Relaxed structures: Pmc21 AlGaN2(010) [wurtzite (10-10)] on Pnma SrIn2O4(001)

2 cells of AlGaN2(010) on 1 of SrIn2O4(001), with [100] along [010]; the film is strained by +4.2% and −3.4% in the plane and −0.4% along its normal. The learned potential PET-MAD placed the film on the substrate, for up to three pairs of terminations. DFT then relaxed up to 6 Å on each side of the interface, with the rest of the substrate held and the rest of the film rigid, and the same atoms of each slab alone.

The interface (16 Al, 16 Ga, 16 In, 32 N, 32 O and 8 Sr atoms), relaxed in r2SCAN+rVV10:
120
Lattice="3.2748 0 0 0 9.8291 0 0 0 57.6" pbc="T T F"
O 0.82 9.706 7.129
O 2.455 2.833 7.734
Sr 0.819 7.48 7.871
In 2.457 0.716 8.11
In 0.818 3.998 8.237
O 2.455 5.585 8.327
O 2.455 8.479 9.339
O 0.819 1.156 9.722
O 0.818 4.183 10.337
In 2.455 5.619 10.709
In 0.819 9.052 10.707
Sr 2.456 2.369 11.179
O 0.818 6.917 11.354
O 2.456 9.587 11.993
O 2.456 4.694 12.702
O 0.819 2.033 13.28
Sr 2.456 7.315 13.448
In 2.456 0.687 13.925
In 0.819 4.116 13.981
O 0.819 9.035 14.345
O 0.819 6.108 14.965
O 2.456 3.721 15.446
O 2.456 0.794 16.066
In 2.456 5.713 16.43
In 0.819 9.142 16.486
Sr 0.819 2.514 16.962
O 2.456 7.796 17.131
O 0.819 5.135 17.709
O 0.819 0.22 18.46
O 2.456 2.882 19.038
Sr 0.819 7.429 19.206
In 2.456 0.798 19.739
In 0.819 4.227 19.683
O 2.456 5.708 20.102
O 2.456 8.635 20.722
O 0.819 1.194 21.204
O 0.819 4.121 21.824
In 2.456 5.602 22.244
In 0.819 9.031 22.188
Sr 2.456 2.4 22.72
O 0.819 6.947 22.889
O 2.456 9.609 23.467
O 2.456 4.601 24.135
O 0.819 2.004 24.756
Sr 2.455 7.402 25.082
In 2.456 0.707 25.423
In 0.819 4.065 25.369
O 0.819 9.363 26.114
O 0.818 5.978 26.266
O 2.456 3.566 26.861
In 2.456 5.64 27.75
O 2.456 7.701 27.844
Sr 0.82 2.522 28.397
In 0.818 8.858 28.444
O 2.458 0.602 28.664
O 0.818 5.093 29.013
Ga 0.817 5.875 30.72
N 0.817 7.831 30.686
N 0.817 2.771 30.895
Ga 0.816 0.941 31.113
Al 2.454 3.371 31.63
N 2.454 5.26 31.626
Al 2.454 8.228 31.565
N 2.453 0.26 31.776
Al 2.454 5.813 33.436
N 2.454 7.68 33.407
Al 2.454 0.909 33.55
N 2.454 2.783 33.462
N 0.816 0.37 34.319
Ga 0.817 3.37 34.342
N 0.817 5.307 34.287
Ga 0.817 8.243 34.316
Ga 0.816 0.901 36.174
N 0.818 2.845 36.221
Ga 0.816 5.816 36.174
N 0.818 7.76 36.221
N 2.453 0.334 37.079
Al 2.455 3.369 37.055
N 2.453 5.248 37.079
Al 2.455 8.283 37.055
N 2.454 2.79 38.845
N 2.454 7.704 38.845
Al 2.453 0.91 38.87
Al 2.453 5.825 38.87
N 0.816 0.388 39.705
N 0.816 5.302 39.705
Ga 0.817 3.358 39.752
Ga 0.817 8.273 39.752
Ga 0.816 0.901 41.587
N 0.818 2.845 41.634
Ga 0.816 5.816 41.587
N 0.818 7.76 41.634
N 2.453 0.334 42.491
Al 2.455 3.369 42.468
N 2.453 5.248 42.491
Al 2.455 8.283 42.468
Al 2.453 0.91 44.282
N 2.454 2.79 44.258
Al 2.453 5.825 44.282
N 2.454 7.704 44.258
N 0.816 0.388 45.117
N 0.816 5.302 45.117
Ga 0.817 3.358 45.164
Ga 0.817 8.273 45.164
Ga 0.815 0.888 47.007
N 0.815 2.84 47.045
Ga 0.815 5.803 47.007
N 0.815 7.755 47.045
Al 2.453 3.374 47.83
Al 2.453 8.289 47.83
N 2.453 0.33 47.896
N 2.453 5.245 47.896
N 2.452 2.772 49.662
N 2.452 7.686 49.662
Al 2.454 0.899 49.753
Al 2.454 5.813 49.753
Ga 0.814 3.511 50.292
Ga 0.814 8.426 50.292
N 0.816 0.402 50.477
N 0.816 5.316 50.477

The strained slab of Pmc21 AlGaN2(010) [wurtzite (10-10)] alone (16 Al, 16 Ga and 32 N atoms), relaxed in r2SCAN+rVV10:
64
Lattice="3.2748 0 0 0 9.8291 0 0 0 33.6" pbc="T T F"
N 0.816 2.831 6.997
N 0.816 7.745 6.997
Ga 0.816 1.026 7.166
Ga 0.816 5.941 7.166
Al 2.454 3.331 7.711
Al 2.454 8.246 7.711
N 2.454 0.289 7.807
N 2.454 5.204 7.807
Al 2.454 0.903 9.634
N 2.454 2.771 9.577
Al 2.454 5.817 9.634
N 2.454 7.686 9.577
N 0.816 0.373 10.427
N 0.816 5.288 10.427
Ga 0.816 3.338 10.459
Ga 0.816 8.252 10.459
Ga 0.816 0.894 12.305
Ga 0.816 5.809 12.305
N 0.817 2.838 12.352
N 0.817 7.753 12.352
N 2.453 0.327 13.21
Al 2.454 3.362 13.186
N 2.453 5.241 13.21
Al 2.454 8.276 13.186
Al 2.453 0.903 15.001
N 2.454 2.783 14.976
Al 2.453 5.818 15.001
N 2.454 7.697 14.976
N 0.816 0.381 15.836
N 0.816 5.295 15.836
Ga 0.816 3.351 15.883
Ga 0.816 8.266 15.883
Ga 0.816 0.894 17.718
Ga 0.816 5.809 17.718
N 0.817 2.838 17.765
N 0.817 7.753 17.765
N 2.453 0.327 18.622
Al 2.454 3.362 18.599
N 2.453 5.241 18.622
Al 2.454 8.276 18.599
Al 2.453 0.903 20.413
N 2.454 2.783 20.389
Al 2.453 5.818 20.413
N 2.454 7.697 20.389
N 0.816 0.381 21.248
N 0.816 5.295 21.248
Ga 0.816 3.351 21.295
Ga 0.816 8.266 21.295
Ga 0.814 0.881 23.137
Ga 0.814 5.796 23.137
N 0.815 2.833 23.176
N 0.815 7.748 23.176
N 2.452 0.323 24.027
Al 2.452 3.367 23.961
N 2.452 5.238 24.027
Al 2.452 8.282 23.961
N 2.451 2.765 25.793
N 2.451 7.679 25.793
Al 2.453 0.892 25.884
Al 2.453 5.806 25.884
Ga 0.813 3.505 26.423
Ga 0.813 8.419 26.423
N 0.815 0.395 26.608
N 0.815 5.309 26.608
